Relaxed structures: Cmcm ZrGe2(021) on Cmcm HfGe2(021)

1 cell of ZrGe2(021) on 1 of HfGe2(021), with [100] along [100]; the film is strained by −0.8% and −1.2% in the plane and +0.8% along its normal. The learned potential PET-MAD placed the film on the substrate, for up to three pairs of terminations. DFT then relaxed up to 6 Å on each side of the interface, with the rest of the substrate held and the rest of the film rigid, and the same atoms of each slab alone.

The interface (32 Ge, 8 Hf and 8 Zr atoms), relaxed in r2SCAN+rVV10:
48
Lattice="3.7797 0 0 1.8899 8.3498 0 0 0 40.32" pbc="T T F"
Ge 1.893 5.053 7.171
Ge 1.894 1.212 7.429
Hf 3.78 6.831 8.358
Hf 3.778 3.294 8.532
Ge 3.783 0.497 9.051
Ge 1.889 5.274 9.655
Ge 1.888 2.855 10.469
Ge 3.78 7.943 10.919
Hf 3.779 5.174 11.652
Hf 3.778 1.496 11.902
Ge 1.89 7.091 12.582
Ge 1.89 3.712 12.98
Ge 1.89 1.294 13.858
Ge 3.78 6.265 14.256
Hf 3.776 3.503 14.979
Hf 1.896 8.186 15.221
Ge 1.889 5.426 15.921
Ge 1.889 2.03 16.319
Ge 3.784 7.962 17.196
Ge 3.78 4.582 17.596
Hf 3.779 1.829 18.309
Hf 1.896 6.512 18.558
Ge 1.89 3.759 19.267
Ge 1.889 0.363 19.647
Ge 3.783 6.33 20.551
Ge 3.781 2.918 20.958
Zr 3.776 0.169 21.66
Zr 1.893 4.864 21.914
Ge 1.892 2.106 22.65
Ge 3.779 7.059 23.025
Ge 3.783 4.684 23.942
Ge 3.783 1.273 24.334
Zr 1.888 6.863 25.039
Zr 1.898 3.212 25.291
Ge 1.895 0.451 26.026
Ge 3.784 5.407 26.418
Ge 3.784 3.024 27.331
Ge 1.895 7.98 27.722
Zr 1.892 5.221 28.41
Zr 1.893 1.562 28.657
Ge 3.784 7.147 29.409
Ge 3.782 3.852 29.874
Ge 3.783 1.443 30.689
Ge 1.897 6.244 31.256
Zr 1.892 3.452 31.846
Zr 3.785 8.241 32.028
Ge 3.788 5.536 32.861
Ge 3.786 1.679 33.173

The strained slab of Cmcm ZrGe2(021) alone (16 Ge and 8 Zr atoms), relaxed in r2SCAN+rVV10:
24
Lattice="3.7797 0 0 1.8899 8.3498 0 0 0 25.92" pbc="T T F"
Ge 3.769 6.708 6.704
Ge 3.753 2.85 6.936
Zr 3.771 0.133 7.79
Zr 1.898 4.954 8.007
Ge 1.881 2.14 8.553
Ge 3.776 6.95 9.148
Ge 3.779 4.561 9.962
Ge 3.767 1.256 10.423
Zr 1.884 6.831 11.152
Zr 1.889 3.178 11.414
Ge 1.887 0.417 12.114
Ge 3.777 5.373 12.505
Ge 3.777 2.99 13.418
Ge 1.887 7.946 13.81
Zr 1.885 5.187 14.497
Zr 1.886 1.528 14.744
Ge 3.777 7.113 15.497
Ge 3.775 3.818 15.961
Ge 3.776 1.409 16.776
Ge 1.89 6.21 17.344
Zr 1.885 3.418 17.934
Zr 3.777 8.207 18.115
Ge 3.78 5.502 18.948
Ge 3.778 1.645 19.26
